Relaxed point defects in Ag2MgGeSe4 (I-4)

Each is one defect in a periodic cell, named by the atoms that it adds and removes. Nearby atoms may have rearranged, and its site needn't be the most stable one. Unless it was free, the lattice is the bulk crystal's, which may come from another functional.

One Mg vacancy (Ag12Ge6Mg5Se24, charge -2), relaxed in r2SCAN+rVV10:
47
Lattice="2.9985 -8.9955 -5.6561 2.9985 8.9955 -5.6561 8.9955 -2.9985 5.6561" pbc="T T T"
Ag 5.997 -0.002 -11.261
Ge 8.964 -0.029 -8.439
Ag 6.165 -2.857 -8.28
Ag 5.868 2.856 -8.304
Se 4.369 -4.585 -7.102
Se 7.472 -1.014 -6.949
Se 4.494 1.088 -6.947
Ag 8.829 -2.888 -5.836
Ag 3.131 2.95 -5.798
Mg 5.996 -5.967 -5.67
Mg 5.994 5.956 -5.667
Mg 11.977 0.001 -5.647
Ag 3.059 -2.849 -5.486
Ag 8.914 2.857 -5.52
Se 4.936 -1.512 -4.352
Se 7.058 1.502 -4.36
Se 4.668 -7.56 -4.176
Se 7.38 -4.408 -4.195
Se 10.61 -1.623 -4.219
Se 13.343 -4.417 -4.136
Se 4.587 4.453 -4.142
Ag 3.146 -0.166 -2.994
Ag 8.863 0.119 -3.022
Ge 5.957 -2.997 -2.876
Ge 6.008 2.967 -2.89
Ag 9.021 -6.005 -2.841
Ge 12.013 -2.937 -2.779
Ag 8.974 5.966 -2.821
Se 10.596 -10.345 -1.479
Se 7.425 -7.624 -1.483
Se 4.612 -4.398 -1.464
Se 10.586 -4.363 -1.47
Se 7.421 -1.669 -1.5
Se 1.42 -1.63 -1.495
Se 10.572 1.619 -1.505
Se 4.55 1.657 -1.505
Se 7.355 4.343 -1.442
Ag 5.991 0 -0.059
Mg 9.012 -2.989 -0.005
Mg 9.017 3.022 -0.002
Se 7.649 -4.629 1.444
Se 7.67 1.376 1.436
Se 10.392 -7.423 1.493
Se 4.338 -1.407 1.456
Se 10.403 -1.396 1.465
Ge 9.009 -6.015 2.825
Ge 9.04 0.002 2.827

One Mg vacancy (Ag12Ge6Mg5Se24, charge -1, atomic moments summing to 0.7 μB), relaxed in r2SCAN+rVV10:
47
Lattice="2.9985 -8.9955 -5.6561 2.9985 8.9955 -5.6561 8.9955 -2.9985 5.6561" pbc="T T T"
Ag 6.01 0.001 -11.268
Ge 8.958 -0.022 -8.45
Ag 6.135 -2.897 -8.311
Ag 5.868 2.865 -8.308
Se 4.365 -4.586 -7.096
Se 7.456 -1.072 -6.981
Se 4.496 1.096 -6.949
Ag 8.856 -2.888 -5.815
Ag 3.13 2.965 -5.793
Mg 5.997 -5.967 -5.667
Mg 5.994 5.974 -5.666
Ag 3.03 -2.855 -5.486
Ag 8.904 2.829 -5.526
Se 4.917 -1.51 -4.347
Se 7.044 1.484 -4.349
Se 4.657 -7.552 -4.167
Se 7.387 -4.384 -4.184
Se 13.357 -4.417 -4.154
Se 10.618 -1.608 -4.206
Se 4.599 4.447 -4.153
Ag 3.129 -0.16 -2.981
Ag 8.867 0.126 -3.024
Ge 6.001 2.973 -2.877
Ag 9.014 -6 -2.843
Ge 5.965 -2.984 -2.847
Ge 12.029 -2.952 -2.797
Ge 12.004 2.986 -2.829
Ag 8.991 5.97 -2.834
Se 10.609 -10.353 -1.487
Se 7.419 -7.626 -1.484
Se 4.611 -4.397 -1.452
Se 10.59 -4.359 -1.479
Se 1.421 -1.625 -1.499
Se 7.429 -1.647 -1.489
Se 4.554 1.649 -1.502
Se 10.573 1.616 -1.508
Se 7.362 4.36 -1.456
Mg 9 -9 -0.001
Mg 9.01 -2.989 0.01
Ag 5.989 0.001 -0.047
Mg 9.013 3.02 -0.006
Se 7.641 -4.644 1.434
Se 7.665 1.382 1.444
Se 10.395 -7.427 1.504
Se 4.339 -1.401 1.465
Se 10.411 -1.394 1.462
Ge 9.043 0 2.823

One Ge vacancy (Ag12Ge5Mg6Se24, charge -4), relaxed in r2SCAN+rVV10:
47
Lattice="2.9985 -8.9955 -5.6561 2.9985 8.9955 -5.6561 8.9955 -2.9985 5.6561" pbc="T T T"
Ag 6.002 -0.026 -11.282
Ag 6.158 -3.146 -8.806
Ge 9.003 -0.068 -8.47
Ag 5.92 2.988 -8.215
Se 4.43 -4.625 -7.134
Se 7.621 -1.432 -7.126
Se 4.321 1.327 -6.881
Mg 5.999 -6.16 -5.694
Ag 9.264 -3.09 -5.724
Ag 3.013 -2.989 -5.656
Mg 6.191 0.013 -5.562
Ag 8.938 2.702 -5.599
Ag 2.984 3.434 -5.59
Mg 5.828 5.972 -5.602
Se 7.286 -4.343 -4.293
Se 4.638 -1.573 -4.172
Se 4.857 4.276 -4.153
Se 4.58 -7.585 -4.059
Se 13.375 -4.444 -4.106
Se 10.712 -1.593 -4.12
Se 7.219 1.645 -4.088
Ag 8.808 -0.069 -3.163
Ag 9.044 -5.944 -3.088
Ge 11.944 3.009 -2.86
Ge 5.961 -3.022 -2.815
Ge 12.064 -2.994 -2.74
Ag 3.124 0.133 -2.594
Ag 9.002 5.885 -2.487
Se 7.492 -7.634 -1.585
Se 1.4 -1.596 -1.565
Se 10.468 1.655 -1.615
Se 7.342 4.206 -1.589
Se 10.632 -10.309 -1.477
Se 10.54 -4.359 -1.487
Se 4.644 1.859 -1.54
Se 4.617 -4.337 -1.356
Se 7.339 -1.639 -1.438
Ag 5.672 0.085 -0.082
Mg 8.949 3.148 -0.1
Mg 8.987 -8.992 -0.008
Mg 8.986 -2.945 0.004
Se 7.666 1.349 1.32
Se 7.63 -4.611 1.383
Se 10.394 -1.352 1.432
Se 10.368 -7.429 1.5
Se 4.353 -1.485 1.52
Ge 9.033 0.054 2.774

One Ge vacancy (Ag12Ge5Mg6Se24, charge -3, atomic moments summing to 0.7 μB), relaxed in r2SCAN+rVV10:
47
Lattice="2.9985 -8.9955 -5.6561 2.9985 8.9955 -5.6561 8.9955 -2.9985 5.6561" pbc="T T T"
Ag 6.006 -0.009 -11.292
Ag 6.166 -3.183 -8.713
Ge 8.985 -0.048 -8.471
Ag 5.929 2.978 -8.25
Se 4.429 -4.643 -7.132
Se 7.578 -1.391 -7.113
Se 4.273 1.371 -6.925
Ag 9.186 -3.071 -5.773
Mg 6.021 -6.174 -5.72
Ag 3.016 -2.99 -5.662
Mg 6.093 0.067 -5.573
Ag 8.99 2.785 -5.61
Mg 5.901 5.917 -5.586
Ag 2.946 3.442 -5.533
Se 7.3 -4.364 -4.306
Se 4.623 -1.564 -4.165
Se 10.679 -1.609 -4.166
Se 4.588 -7.574 -4.081
Se 13.403 -4.437 -4.095
Se 7.284 1.669 -4.122
Se 4.865 4.218 -4.13
Ag 9.031 -5.971 -3.067
Ag 8.863 -0.03 -3.036
Ge 5.972 -3.023 -2.852
Ge 12.044 -2.996 -2.769
Ag 3.054 0.131 -2.583
Ag 9.007 5.882 -2.533
Se 7.476 -7.637 -1.566
Se 10.477 1.679 -1.575
Se 4.656 1.813 -1.572
Se 7.345 4.223 -1.597
Se 10.626 -10.314 -1.483
Se 10.546 -4.372 -1.505
Se 1.413 -1.648 -1.498
Se 7.348 -1.638 -1.463
Se 4.64 -4.352 -1.395
Ag 5.702 0.036 -0.105
Mg 8.934 3.173 -0.067
Mg 8.992 -8.995 -0.01
Mg 9.004 -2.952 -0.014
Se 7.655 1.341 1.314
Se 7.654 -4.586 1.414
Se 10.392 -1.364 1.441
Se 10.37 -7.428 1.495
Se 4.342 -1.473 1.531
Ge 8.973 -5.986 2.804
Ge 9.019 0.047 2.774

One interstitial Se atom (Ag12Ge6Mg6Se25, charge -2), loosely relaxed in r2SCAN+rVV10:
49
Lattice="2.9985 -8.9955 -5.6561 2.9985 8.9955 -5.6561 8.9955 -2.9985 5.6561" pbc="T T T"
Ag 6.122 -0.089 -11.153
Ag 5.986 -2.865 -8.351
Ge 8.897 0.094 -8.426
Ag 5.956 3.019 -8.253
Se 4.433 1.155 -7.084
Se 4.59 -4.709 -7.001
Se 7.772 -1.437 -6.979
Ag 10.017 -3.025 -6.364
Se 9.112 -5.445 -5.777
Mg 11.982 -0.069 -5.685
Ag 3.127 3.004 -5.745
Mg 6.34 -6.07 -5.579
Mg 5.942 -0.279 -5.533
Ag 9.003 2.763 -5.411
Mg 5.927 5.878 -5.375
Se 13.285 -4.502 -4.269
Se 10.591 -1.644 -4.191
Se 4.606 -7.436 -4.101
Se 4.375 -1.656 -4.073
Se 7.155 1.455 -4.142
Se 7.119 -4.099 -4.046
Se 4.518 4.338 -3.992
Ag 8.854 -5.897 -3.007
Ge 11.994 -3.082 -2.877
Ag 2.523 -0.188 -2.894
Ag 8.84 -0.093 -2.794
Ge 11.979 2.861 -2.824
Ge 5.735 -2.962 -2.603
Ge 5.95 2.982 -2.569
Se 8.069 4.414 -2.623
Se 4.272 1.343 -1.737
Se 7.435 -7.598 -1.484
Se 10.572 -4.415 -1.516
Se 10.506 1.568 -1.461
Se 10.826 -10.302 -1.349
Se 1.339 -1.871 -1.33
Se 7.231 -1.631 -1.271
Se 4.533 -4.422 -1.161
Mg 8.745 3.201 -0.336
Ag 11.949 -6.139 -0.057
Mg 9.007 -3.011 -0.071
Ag 5.998 0.34 -0.013
Se 10.347 -1.38 1.343
Se 4.158 -1.115 1.295
Se 7.836 -4.694 1.393
Se 10.365 -7.553 1.519
Se 7.812 1.45 1.554
Ge 9.172 0.046 2.847
Ag 5.871 -2.11 2.951

One interstitial Se atom (Ag12Ge6Mg6Se25, charge -1, atomic moments summing to 0.7 μB), loosely relaxed in r2SCAN+rVV10:
49
Lattice="2.9985 -8.9955 -5.6561 2.9985 8.9955 -5.6561 8.9955 -2.9985 5.6561" pbc="T T T"
Ag 6.096 -0.083 -11.157
Ge 8.897 0.113 -8.445
Ag 6.014 -2.855 -8.332
Ag 5.89 3.022 -8.269
Se 4.411 1.164 -7.059
Se 4.544 -4.662 -7.029
Se 7.787 -1.408 -6.981
Ag 10.014 -2.953 -6.37
Se 9.216 -5.403 -5.95
Mg 11.96 -0.02 -5.66
Ag 3.131 2.985 -5.676
Mg 6.208 -6.066 -5.608
Mg 5.952 -0.255 -5.541
Ag 9.02 2.78 -5.467
Mg 5.933 5.875 -5.438
Se 13.294 -4.482 -4.213
Se 10.593 -1.634 -4.181
Se 4.563 -7.439 -4.093
Se 7.175 -4.14 -4.142
Se 4.44 -1.672 -4.063
Se 7.211 1.459 -4.133
Se 4.558 4.345 -3.985
Ag 8.889 -5.899 -3.106
Ag 2.552 -0.225 -2.904
Ge 11.969 -3.075 -2.842
Ag 8.825 -0.154 -2.764
Ge 11.948 2.849 -2.792
Ge 5.79 -3.026 -2.635
Ge 5.907 2.885 -2.635
Se 8.171 4.447 -2.487
Se 4.262 1.322 -1.679
Se 7.449 -7.578 -1.522
Se 10.523 -4.414 -1.507
Se 10.521 1.498 -1.451
Se 10.794 -10.275 -1.319
Se 1.307 -1.862 -1.324
Se 7.224 -1.673 -1.27
Se 4.536 -4.453 -1.21
Mg 8.873 3.14 -0.268
Ag 11.947 -6.072 -0.045
Mg 8.98 -3.025 -0.012
Ag 6.003 0.316 0.014
Se 4.137 -1.128 1.283
Se 10.329 -1.386 1.392
Se 10.35 -7.494 1.509
Se 7.737 -4.68 1.477
Se 7.804 1.445 1.529
Ag 5.906 -2.075 2.884
Ge 9.133 0.045 2.872

One interstitial Se atom (Ag12Ge6Mg6Se25, charge -3, atomic moments summing to 0.7 μB), loosely relaxed in r2SCAN+rVV10:
49
Lattice="2.9985 -8.9955 -5.6561 2.9985 8.9955 -5.6561 8.9955 -2.9985 5.6561" pbc="T T T"
Ag 6.154 -0.078 -11.169
Ag 5.963 -2.888 -8.407
Ge 8.901 0.07 -8.442
Ag 5.945 3.005 -8.236
Se 4.426 1.133 -7.078
Se 4.636 -4.7 -6.954
Se 7.769 -1.479 -7.029
Ag 9.984 -3.029 -6.356
Ag 3.104 3.019 -5.8
Se 9.128 -5.466 -5.681
Mg 11.978 -0.09 -5.696
Mg 5.978 -0.307 -5.565
Mg 6.393 -6.06 -5.526
Ag 8.984 2.799 -5.482
Mg 5.892 5.89 -5.368
Se 13.299 -4.489 -4.29
Se 10.584 -1.645 -4.187
Se 7.211 1.406 -4.233
Se 4.611 -7.428 -4.08
Se 4.358 -1.598 -4.068
Se 4.468 4.354 -4.052
Se 7.121 -4.051 -4.001
Ag 8.856 -5.89 -2.978
Ge 11.994 -3.091 -2.888
Ag 2.477 -0.182 -2.857
Ag 8.781 -0.154 -2.83
Ge 11.945 2.828 -2.849
Ge 5.711 -2.915 -2.597
Ge 5.929 2.936 -2.575
Se 8.123 4.48 -2.568
Se 4.197 1.291 -1.641
Se 7.447 -7.623 -1.507
Se 10.581 -4.419 -1.503
Se 10.447 1.545 -1.512
Se 1.302 -1.901 -1.357
Se 10.862 -10.282 -1.342
Se 4.502 -4.389 -1.17
Se 7.215 -1.62 -1.221
Mg 8.738 3.222 -0.351
Mg 9.022 -3.001 -0.07
Ag 11.971 -6.137 -0.029
Ag 6.041 0.407 0.028
Se 7.861 -4.739 1.318
Se 10.367 -1.381 1.341
Se 4.169 -1.122 1.282
Se 10.363 -7.582 1.514
Se 7.876 1.475 1.604
Ge 9.23 0.062 2.868
Ag 5.876 -2.059 2.988

One interstitial Ag atom (Ag13Ge6Mg6Se24, charge +1), relaxed in r2SCAN+rVV10:
49
Lattice="2.9985 -8.9955 -5.6561 2.9985 8.9955 -5.6561 8.9955 -2.9985 5.6561" pbc="T T T"
Ag 6.03 -2.883 -8.6
Ag 6.001 3.081 -8.334
Se 7.52 -1.25 -7.165
Se 4.523 -4.488 -7.121
Se 4.377 1.394 -7.12
Mg 5.949 5.831 -5.694
Mg 6.004 -5.914 -5.618
Ag 8.908 -2.765 -5.625
Mg 5.921 0.022 -5.64
Ag 3.174 8.866 -5.608
Ag 8.953 2.915 -5.52
Se 13.329 -4.351 -4.269
Se 10.705 -1.532 -4.251
Se 4.543 -7.437 -4.178
Se 7.389 -4.32 -4.178
Se 4.623 -1.589 -4.156
Se 4.575 4.355 -4.179
Se 7.274 1.572 -4.118
Ag 8.934 4.664 -3.11
Ge 5.875 -8.855 -2.85
Ge 12.026 -2.947 -2.878
Ag 9.029 -0.038 -2.867
Ag 8.987 -5.917 -2.786
Ge 6.015 -2.957 -2.813
Ag 3.021 0.035 -2.802
Ge 5.874 2.951 -2.781
Se 10.549 1.736 -1.59
Se 7.381 -7.608 -1.503
Se 10.623 -4.267 -1.505
Se 1.479 -1.696 -1.511
Se 7.39 -1.561 -1.458
Se 10.847 -10.252 -1.35
Se 4.704 -4.355 -1.406
Se 4.556 1.614 -1.363
Se 7.195 4.36 -1.37
Mg 9.043 -8.93 -0.052
Mg 9.132 -2.776 -0.085
Ag 11.915 0.097 -0.122
Ag 11.988 -5.935 -0.034
Mg 8.974 3.036 -0.041
Ag 6.1 0.047 0.122
Se 7.956 -4.687 1.167
Se 4.051 -1.226 1.241
Se 10.462 -7.438 1.454
Se 10.441 -1.311 1.51
Se 7.702 1.483 1.54
Ag 6.061 -1.553 2.629
Ge 9.109 -6.027 2.762
Ge 9.148 0.136 2.862

One interstitial Mg atom (Ag12Ge6Mg7Se24, charge +2), loosely relaxed in r2SCAN+rVV10:
49
Lattice="2.9985 -8.9955 -5.6561 2.9985 8.9955 -5.6561 8.9955 -2.9985 5.6561" pbc="T T T"
Ag 5.962 -0.096 -11.216
Ag 6.009 -3.021 -8.521
Ge 8.795 -0.002 -8.496
Ag 5.918 2.995 -8.443
Se 4.452 -4.607 -7.082
Se 7.508 -1.366 -7.108
Se 4.353 1.345 -7.11
Ag 8.952 -2.976 -5.67
Mg 6.035 -6 -5.649
Ag 3.035 -2.98 -5.636
Mg 5.944 0.025 -5.631
Ag 8.992 3.066 -5.562
Mg 11.975 0.004 -5.407
Se 4.569 -7.54 -4.21
Se 7.377 -4.413 -4.195
Se 13.291 -4.45 -4.156
Se 4.678 -1.628 -4.171
Se 10.586 -1.65 -4.15
Se 7.367 1.58 -4.196
Se 4.659 4.423 -4.227
Mg 8.989 -8.998 -2.985
Ge 6.015 3.019 -2.89
Ag 9.003 -5.942 -2.812
Ge 6.021 -3.032 -2.831
Ge 11.968 -3.025 -2.801
Ag 3.062 -0.05 -2.817
Ag 8.981 -0.002 -2.806
Ag 9.009 5.939 -2.839
Se 10.593 -10.279 -1.454
Se 7.374 -7.713 -1.472
Se 4.633 -4.42 -1.504
Se 7.432 -1.696 -1.463
Se 1.402 -1.594 -1.451
Se 4.59 1.696 -1.525
Se 10.577 1.664 -1.485
Se 7.349 4.405 -1.499
Se 10.599 -4.384 -1.433
Ag 6.003 0.018 -0.194
Mg 2.988 -3.083 -0.136
Mg 8.992 3.087 -0.115
Mg 9.046 -2.994 0.011
Ag 11.995 0.048 -0.019
Se 4.259 -1.367 1.422
Se 7.729 1.373 1.444
Se 10.374 -7.335 1.503
Se 7.686 -4.571 1.467
Se 10.44 -1.424 1.479
Ge 9.185 -0.002 2.843
Ge 9.002 -5.964 2.86

One interstitial Mg atom (Ag12Ge6Mg7Se24, charge +1, atomic moments summing to 0.7 μB), loosely relaxed in r2SCAN+rVV10:
49
Lattice="2.9985 -8.9955 -5.6561 2.9985 8.9955 -5.6561 8.9955 -2.9985 5.6561" pbc="T T T"
Ag 6.041 -3.014 -8.581
Ge 8.758 0.061 -8.5
Ag 5.924 2.961 -8.409
Se 4.436 -4.571 -7.168
Se 7.432 -1.399 -7.087
Se 4.352 1.339 -7.07
Mg 5.98 -5.949 -5.674
Ag 8.94 -2.924 -5.653
Ag 14.91 -3.07 -5.566
Ag 3.051 -2.987 -5.646
Mg 5.917 -0.039 -5.602
Ag 9.025 3.044 -5.508
Mg 12.069 0.069 -5.402
Se 4.47 -7.449 -4.312
Se 4.677 4.407 -4.263
Se 13.273 -4.455 -4.169
Se 7.405 -4.444 -4.196
Se 10.654 -1.624 -4.188
Se 7.341 1.566 -4.201
Se 4.647 -1.65 -4.1
Mg 8.903 -8.992 -2.981
Ag 9.013 -0.004 -2.859
Ge 6.006 3.014 -2.886
Ag 8.95 5.943 -2.879
Ag 9.05 -5.979 -2.789
Ge 6.051 -3.069 -2.828
Ge 11.986 -3.01 -2.802
Ag 3.035 -0.046 -2.746
Se 10.563 -10.282 -1.491
Se 4.686 -4.467 -1.497
Se 7.474 -1.699 -1.507
Se 4.582 1.714 -1.499
Se 10.556 1.682 -1.496
Se 7.327 4.405 -1.486
Se 7.516 -7.633 -1.352
Se 10.615 -4.37 -1.439
Se 1.396 -1.61 -1.384
Mg 3.052 -3.104 -0.151
Ag 5.958 -0.054 -0.221
Mg 8.958 3.076 -0.104
Mg 9.048 -2.999 0.006
Ag 11.955 0.069 -0.029
Se 4.309 -1.45 1.362
Se 7.701 1.328 1.396
Se 7.703 -4.544 1.504
Se 10.445 -1.438 1.482
Se 10.442 -7.307 1.584
Ge 9.151 -0.015 2.821
Ge 9.017 -5.945 2.882

One interstitial Ge atom (Ag12Ge7Mg6Se24, charge +2), relaxed in r2SCAN+rVV10:
49
Lattice="2.9985 -8.9955 -5.6561 2.9985 8.9955 -5.6561 8.9955 -2.9985 5.6561" pbc="T T T"
Ag 6.518 -2.258 -9.07
Se 4.352 -4.751 -7.21
Se 4.464 1.367 -7.19
Se 7.72 -1.232 -7.053
Ag 3.052 -3.082 -5.694
Ag 8.995 2.949 -5.68
Mg 6.004 -6.014 -5.64
Ag 8.966 -3.009 -5.584
Mg 5.992 0.022 -5.638
Mg 11.945 -0.023 -5.632
Ag 3.092 8.816 -5.529
Se 13.158 -4.418 -4.252
Se 4.656 -1.642 -4.262
Se 4.632 4.405 -4.269
Se 4.641 -7.588 -4.177
Se 7.328 -4.42 -4.185
Se 7.314 1.652 -4.174
Se 10.587 -1.58 -4.137
Ag 3.046 -5.904 -2.872
Ag 3.101 -0.018 -2.91
Ge 6.087 -8.899 -2.814
Ag 9.062 -5.914 -2.848
Ge 5.995 -2.995 -2.846
Ge 11.927 -2.951 -2.77
Ag 9.001 0.097 -2.795
Ge 5.972 2.982 -2.775
Se 1.439 -1.604 -1.555
Se 7.5 -7.566 -1.484
Se 4.623 -4.341 -1.457
Se 7.402 -1.615 -1.531
Se 4.567 1.629 -1.47
Se 10.684 1.659 -1.47
Se 7.325 4.417 -1.496
Se 10.622 -4.356 -1.409
Se 10.538 -10.516 -1.317
Mg 8.834 2.911 -0.171
Mg 8.898 -3.05 -0.073
Mg 3.041 -2.911 -0.095
Ag 11.961 -0.249 0.019
Ag 6.012 -0.022 -0.021
Se 10.348 -7.4 1.414
Se 7.593 -4.61 1.46
Se 10.243 -1.524 1.513
Se 4.348 -1.374 1.47
Se 7.627 1.339 1.522
Ge 10.931 1.718 1.602
Ge 9.03 -5.964 2.752
Ag 5.98 -2.988 2.792
Ge 8.825 -0.198 2.907

One interstitial Ge atom (Ag12Ge7Mg6Se24, charge +1, atomic moments summing to 0.6 μB), loosely relaxed in r2SCAN+rVV10:
49
Lattice="2.9985 -8.9955 -5.6561 2.9985 8.9955 -5.6561 8.9955 -2.9985 5.6561" pbc="T T T"
Ag 6.527 -2.127 -9.126
Se 4.378 -4.705 -7.242
Se 4.439 1.368 -7.183
Se 7.745 -1.241 -7.067
Mg 6.014 -6.01 -5.699
Ag 3.064 -3.076 -5.697
Mg 6.006 0.007 -5.677
Ag 9.004 -3.06 -5.627
Mg 11.927 -0.012 -5.644
Ag 3.072 8.867 -5.591
Ag 3.035 2.766 -5.541
Se 13.115 -4.339 -4.267
Se 4.659 -1.624 -4.257
Se 4.654 -7.58 -4.205
Se 7.317 -4.416 -4.206
Se 10.517 -1.526 -4.151
Se 7.429 1.527 -4.207
Se 4.641 4.429 -4.133
Ag 3.022 -5.936 -2.873
Ag 3.097 -0.017 -2.878
Ge 6.093 -8.9 -2.833
Ag 9.072 -5.862 -2.843
Ge 5.986 -3 -2.847
Ge 11.875 -2.909 -2.8
Ge 6.028 2.877 -2.847
Ag 8.934 5.994 -2.803
Ag 9.001 0.067 -2.727
Se 1.433 -1.623 -1.564
Se 7.511 -7.554 -1.522
Se 4.586 -4.341 -1.468
Se 7.39 -1.658 -1.49
Se 4.598 1.588 -1.456
Se 7.348 4.313 -1.491
Se 10.618 -4.325 -1.389
Se 10.709 1.629 -1.425
Se 10.533 -10.47 -1.349
Ag 5.998 -6.026 -0.058
Mg 2.969 -2.968 -0.061
Mg 8.859 2.881 -0.117
Mg 8.887 -3.071 -0.017
Ag 6.002 -0.058 0.011
Se 10.345 -7.398 1.398
Se 7.559 -4.622 1.492
Se 10.239 -1.534 1.518
Se 4.323 -1.415 1.468
Se 7.573 1.352 1.523
Ge 10.998 1.85 1.569
Ge 9.008 -5.991 2.763
Ge 8.849 -0.146 2.876

Se in place of one Ag atom (Ag11Ge6Mg6Se25, charge +3), loosely relaxed in r2SCAN+rVV10:
48
Lattice="2.9985 -8.9955 -5.6561 2.9985 8.9955 -5.6561 8.9955 -2.9985 5.6561" pbc="T T T"
Ag 6.072 -3.109 -8.441
Ge 9.017 -0.115 -8.375
Se 4.375 -4.643 -7.124
Se 7.556 -1.403 -7.073
Se 4.446 1.382 -7.134
Mg 6.001 -5.982 -5.715
Ag 3.017 2.994 -5.677
Se 3.026 8.949 -5.664
Ag 8.927 -3.046 -5.569
Mg 5.995 0.016 -5.607
Ag 8.944 3.087 -5.608
Mg 6.048 6.005 -5.556
Se 4.634 -1.632 -4.205
Se 10.654 -1.592 -4.247
Se 7.372 1.599 -4.164
Se 4.66 4.373 -4.21
Se 4.581 -7.618 -4.125
Se 7.297 -4.468 -4.139
Se 13.419 -4.451 -4.131
Ag 3.105 -0.001 -2.866
Ge 11.853 2.98 -2.897
Ag 8.962 -6.037 -2.799
Ag 2.961 -5.934 -2.83
Ge 5.98 -3.012 -2.82
Ge 11.993 -2.885 -2.818
Ag 8.952 -0.068 -2.841
Ge 6.002 2.982 -2.826
Ag 8.854 5.957 -2.839
Se 10.566 -10.392 -1.57
Se 10.643 -4.373 -1.585
Se 4.528 -4.34 -1.482
Se 7.375 -1.674 -1.454
Se 1.417 -1.583 -1.516
Se 4.595 1.639 -1.466
Se 10.578 1.6 -1.495
Se 7.32 -7.607 -1.437
Se 7.345 4.356 -1.428
Mg 9.038 -3.031 -0.093
Mg 8.966 2.954 -0.073
Mg 8.993 -8.924 0.021
Ag 11.986 -5.959 -0.044
Ag 6.096 0.086 -0.035
Se 10.411 -1.461 1.416
Se 10.363 -7.308 1.473
Se 7.616 -4.513 1.455
Se 4.405 -1.312 1.46
Se 7.677 1.403 1.526
Ge 9.114 -0.019 2.737

Se in place of one Ag atom (Ag11Ge6Mg6Se25, charge +1), relaxed in r2SCAN+rVV10:
48
Lattice="2.9985 -8.9955 -5.6561 2.9985 8.9955 -5.6561 8.9955 -2.9985 5.6561" pbc="T T T"
Ag 6.02 -0.03 -11.224
Se 5.433 2.573 -8.753
Ag 5.977 -3.135 -8.479
Ge 9.084 -0.083 -8.432
Se 7.546 -1.387 -7.196
Se 4.199 1.324 -7.136
Se 4.394 -4.671 -7.038
Ag 8.982 -2.991 -5.76
Mg 6.128 0.085 -5.692
Mg 6.057 -5.963 -5.589
Mg 12.042 -0.139 -5.644
Ag 3.029 -3.045 -5.509
Ag 2.938 3.188 -5.532
Se 4.753 -1.52 -4.277
Se 13.34 -4.466 -4.166
Se 7.454 -4.372 -4.162
Se 10.59 -1.649 -4.194
Se 7.423 1.706 -4.25
Se 4.743 4.452 -4.217
Se 4.728 -7.663 -4.123
Ge 11.851 -3.16 -2.902
Ge 6.108 -2.9 -2.859
Ag 3.068 -0.035 -2.861
Ag 9 0.061 -2.913
Ge 6.025 3.009 -2.836
Ag 8.889 -6.07 -2.715
Ge 11.936 3.127 -2.721
Se 4.585 -4.281 -1.757
Se 10.649 -10.425 -1.468
Se 7.473 -1.542 -1.478
Se 4.597 1.673 -1.489
Se 10.551 1.676 -1.477
Se 7.434 4.346 -1.477
Se 10.569 -4.427 -1.381
Se 1.447 -1.603 -1.429
Se 7.372 -7.727 -1.316
Ag 5.925 -5.793 -0.181
Mg 3.134 -3.021 -0.083
Mg 9.005 -2.931 0.006
Ag 6.054 0.096 -0.01
Mg 8.94 2.959 0.036
Se 7.649 -4.589 1.418
Se 4.434 -1.391 1.433
Se 10.229 -7.377 1.543
Se 10.395 -1.392 1.494
Se 7.637 1.41 1.579
Ag 6.009 -3.01 2.79
Ge 9.021 -0.019 2.871

Se in place of one Mg atom (Ag12Ge6Mg5Se25, charge +2), relaxed in r2SCAN+rVV10:
48
Lattice="2.9985 -8.9955 -5.6561 2.9985 8.9955 -5.6561 8.9955 -2.9985 5.6561" pbc="T T T"
Ag 6.069 -2.897 -8.331
Se 4.36 -4.617 -7.092
Se 4.474 1.183 -7.104
Se 7.782 -1.363 -6.951
Se 5.21 -1.11 -6.365
Ag 3.076 2.967 -5.722
Mg 5.899 -6.033 -5.615
Ag 9.221 -3.186 -5.571
Ag 3.04 -2.806 -5.603
Mg 6.013 5.907 -5.624
Ag 8.939 2.581 -5.328
Se 6.838 1.513 -4.428
Se 7.266 -4.34 -4.259
Se 13.372 -4.396 -4.228
Se 10.615 -1.47 -4.184
Se 4.547 -7.626 -4.131
Se 4.525 4.46 -4.131
Se 4.539 -1.474 -3.896
Ag 8.782 0.376 -3.11
Ge 11.921 -2.992 -2.951
Ge 6.039 -8.943 -2.854
Ag 8.945 -5.912 -2.934
Ge 5.919 2.985 -2.851
Ag 3.07 -5.9 -2.702
Ge 6.041 -3.037 -2.712
Ag 2.839 0.179 -2.605
Se 7.482 -1.546 -1.569
Se 10.642 1.544 -1.585
Se 7.464 4.317 -1.602
Se 10.593 -10.355 -1.55
Se 7.423 -7.576 -1.502
Se 10.543 -4.323 -1.528
Se 1.431 -1.708 -1.46
Se 4.777 -4.439 -1.272
Se 4.601 1.678 -1.349
Mg 9.048 -8.97 -0.076
Mg 9.051 2.951 -0.092
Mg 8.97 -2.941 -0.016
Ag 6.062 -0.064 0.021
Se 10.479 -7.418 1.447
Se 7.679 -4.704 1.358
Se 10.346 -1.346 1.442
Se 7.636 1.457 1.438
Se 4.335 -1.401 1.455
Ag 6.085 -3.03 2.681
Ge 9.048 -6.023 2.772
Ge 8.979 0.053 2.792
Ag 8.998 -3 5.558
